Relaxed crystal structures

NdZnPO (P4/nmm), relaxed in r2SCAN:
{"group": "P4/nmm", "origin": 2, "cell": {"a": 3.981, "c": 8.858}, "sites": [["Nd", "2c", 0.25, 0.25, 0.1362], ["Zn", "2b", 0.75, 0.25, 0.5], ["P", "2c", 0.25, 0.25, 0.6653], ["O", "2a", 0.75, 0.25, 0]]}

LaCdAsO (R-3m), relaxed in r2SCAN:
{"group": "R-3m", "cell": {"a": 4.265, "c": 32.709}, "sites": [["La", "6c", 0, 0, 0.122], ["Cd", "6c", 0, 0, 0.3035], ["As", "6c", 0, 0, 0.392], ["O", "6c", 0, 0, 0.1927]]}

SmZnAsO (R-3m), relaxed in r2SCAN:
{"group": "R-3m", "cell": {"a": 4.008, "c": 31.356}, "sites": [["Sm", "6c", 0, 0, 0.1208], ["Zn", "6c", 0, 0, 0.3045], ["As", "6c", 0, 0, 0.3879], ["O", "6c", 0, 0, 0.1941]]}

DyZnAsO (R-3m), relaxed in r2SCANh:
{"group": "R-3m", "cell": {"a": 3.939, "c": 30.805}, "sites": [["Dy", "6c", 0, 0, 0.1219], ["Zn", "6c", 0, 0, 0.3047], ["As", "6c", 0, 0, 0.3896], ["O", "6c", 0, 0, 0.1938]]}
